Relaxed structures from a DFT study of one Ga atom on free-standing monolayer 1T-SnS2 with two S vacancies, one in each face and as close as they can be

They can include metastable forms and reference structures, such as a clean host or a free molecule. Learned potentials proposed many of the starting structures, and made any amorphous part.

A slab (GaS30Sn16, net moment 1 μB), relaxed in r2SCAN+rVV10:
47
Lattice="14.6204 0 0 -7.3102 12.6617 0 0 0 17" pbc="T T F"
S 1.091 2.775 6.27
S 11.665 2.733 6.508
S 4.809 2.766 6.534
S -0.962 5.819 6.647
S 2.82 5.916 6.69
S -4.584 12.105 6.689
S 8.249 2.647 6.773
S 6.437 5.944 6.842
S 9.986 5.924 6.785
S -2.811 8.977 6.807
S 0.942 8.979 6.833
S -0.862 12.122 6.768
S 2.863 12.034 6.981
S 4.583 9.093 7.056
S 8.146 9.213 7.114
Sn 13.721 1.455 7.318
Sn 2.941 1.681 7.676
Sn 0.941 4.715 7.962
Sn 11.848 4.742 8.075
Sn 6.449 1.587 8.202
Sn 10.069 1.582 8.235
Sn 4.611 4.788 8.163
Sn -0.937 7.905 8.227
Sn -2.769 11.112 8.213
Sn 8.231 4.778 8.261
Sn 2.706 7.867 8.327
Sn 0.868 11.073 8.313
Sn -4.592 7.965 8.357
Sn 6.396 7.957 8.495
Sn 4.396 10.944 8.817
Sn -6.392 11.23 8.776
S -0.833 3.318 9.249
S 2.705 3.549 9.419
S 4.495 0.631 9.539
S 0.864 6.691 9.634
S 8.204 0.551 9.73
S 6.379 3.689 9.667
S 10.137 3.702 9.657
S -2.711 6.753 9.673
S -0.963 10.029 9.714
S 4.492 6.739 9.788
S 8.271 6.827 9.839
S 11.856 0.533 9.88
S -4.427 10.015 9.888
S 2.503 9.884 9.961
S 6.256 9.916 10.153
Ga -0.465 1.097 10.73

A slab (GaS30Sn16, net moment 1 μB), relaxed in r2SCAN+rVV10:
47
Lattice="14.6204 0 0 -7.3102 12.6617 0 0 0 17" pbc="T T F"
S 0.966 2.919 6.137
S 4.913 2.795 6.6
S 11.667 2.675 6.718
S -1.045 5.927 6.74
S 2.851 5.913 6.841
S -4.562 12.188 6.946
S 8.253 2.612 6.976
S 10.002 5.927 6.964
S 6.467 5.978 7.005
S -2.833 9.031 7.03
S 0.921 8.976 7.003
S -0.898 12.117 7.017
S 2.78 12.033 7.112
S 4.607 9.048 7.217
Sn 2.798 1.875 7.269
S 8.149 9.241 7.344
Sn 13.652 1.427 7.768
Sn 0.833 4.753 7.981
Sn 11.858 4.726 8.25
Sn 4.647 4.795 8.264
Sn 10.084 1.545 8.429
Sn 6.464 1.573 8.429
Sn 8.258 4.765 8.444
Sn -0.948 7.91 8.392
Sn 2.703 7.867 8.494
Sn -2.751 11.111 8.529
Sn 0.875 11.063 8.509
Sn -4.591 7.961 8.558
Sn 6.399 7.948 8.679
Sn 4.395 10.964 8.94
Sn -6.424 11.221 9.081
S 2.664 3.278 9.337
S -0.83 3.457 9.405
S 6.319 3.693 9.83
S 10.137 3.674 9.842
S 0.861 6.668 9.756
S -2.7 6.755 9.842
S 4.68 0.541 9.945
S 8.254 0.545 9.937
S 11.97 0.593 9.872
S 4.477 6.686 9.942
S -0.912 9.947 9.934
S 8.249 6.826 10.031
S 2.53 9.885 10.13
S -4.432 9.99 10.144
S 6.24 9.865 10.334
Ga 2.442 1.066 10.863

A slab (GaS30Sn16, net moment 1 μB), relaxed in r2SCAN+rVV10:
47
Lattice="14.6204 0 0 -7.3102 12.6617 0 0 0 17" pbc="T T F"
S 1.074 2.799 6.181
S 11.672 2.703 6.404
S 4.788 2.76 6.43
S -0.963 5.831 6.499
S 8.227 2.648 6.65
S 2.804 5.918 6.584
S -4.61 12.077 6.568
S -0.889 12.125 6.633
S 6.422 5.93 6.739
S 9.988 5.888 6.665
S -2.828 8.984 6.661
S 0.937 8.985 6.702
S 8.124 9.148 6.948
S 2.846 12.011 6.868
S 4.577 9.127 6.975
Sn 13.702 1.472 7.361
Sn 2.904 1.707 7.588
Sn 0.899 4.713 7.855
Sn 11.881 4.712 7.97
Sn 6.427 1.589 8.085
Sn 10.048 1.579 8.104
Sn 4.587 4.788 8.062
Sn 8.231 4.761 8.145
Sn -0.95 7.893 8.077
Sn -2.75 11.094 8.092
Sn 2.679 7.857 8.216
Sn 10.039 7.929 8.217
Sn 0.841 11.069 8.182
Sn 6.387 7.935 8.396
Sn -6.304 11.218 8.427
Sn 4.319 10.92 8.733
S -0.856 3.394 9.16
S 2.692 3.589 9.33
S 4.486 0.602 9.42
S 10.118 3.689 9.545
S 0.841 6.69 9.513
S -2.724 6.753 9.543
S 8.18 0.536 9.607
S 6.372 3.688 9.554
S -0.986 10.024 9.586
S 11.96 0.474 9.714
S 4.471 6.743 9.687
S 8.281 6.81 9.718
S -4.455 10.016 9.714
S 2.432 9.871 9.86
S 6.134 9.893 10.13
Ga 6.861 12.311 10.819

A slab (GaS30Sn16, net moment 1 μB), relaxed in r2SCAN+rVV10:
47
Lattice="14.6204 0 0 -7.3102 12.6617 0 0 0 17" pbc="T T F"
S 1.112 2.849 6.436
S 11.731 2.746 6.705
S 4.791 2.686 6.752
S -0.96 5.936 6.801
S 2.778 5.885 6.839
S 8.315 2.604 7.011
S 6.484 5.859 7.048
S 9.979 5.954 6.98
S 4.638 8.774 7.031
S 0.923 9.009 6.962
S -0.975 12.131 7.006
S 2.759 12.143 6.989
S -2.913 9.076 7.096
S -4.86 12.108 7.275
S 8.108 9.178 7.469
Sn -0.795 1.923 7.629
Sn 2.938 1.695 8.004
Sn 0.919 4.862 8.156
Sn 4.601 4.728 8.346
Sn -2.76 4.831 8.287
Sn 4.487 10.858 8.308
Sn 6.486 1.572 8.438
Sn 2.708 7.875 8.438
Sn -0.95 7.982 8.409
Sn 8.265 4.706 8.46
Sn 0.886 11.089 8.461
Sn -2.817 11.157 8.548
Sn 10.163 1.548 8.551
Sn 10.023 7.909 8.636
Sn 6.37 7.772 8.795
Ga 6.204 12.577 9.204
Sn 8.064 10.771 9.422
S -0.812 3.619 9.499
S 2.611 3.57 9.628
S 4.527 0.665 9.835
S 0.887 6.801 9.816
S 8.233 0.518 9.946
S 6.387 3.654 9.878
S 10.143 3.736 9.865
S -2.696 6.822 9.914
S 2.775 9.986 9.89
S -0.936 10.06 9.941
S 4.392 6.649 9.97
S 8.303 6.679 10.072
S 11.83 0.795 10.344
S -4.405 9.962 10.295
S 6.267 9.488 10.564
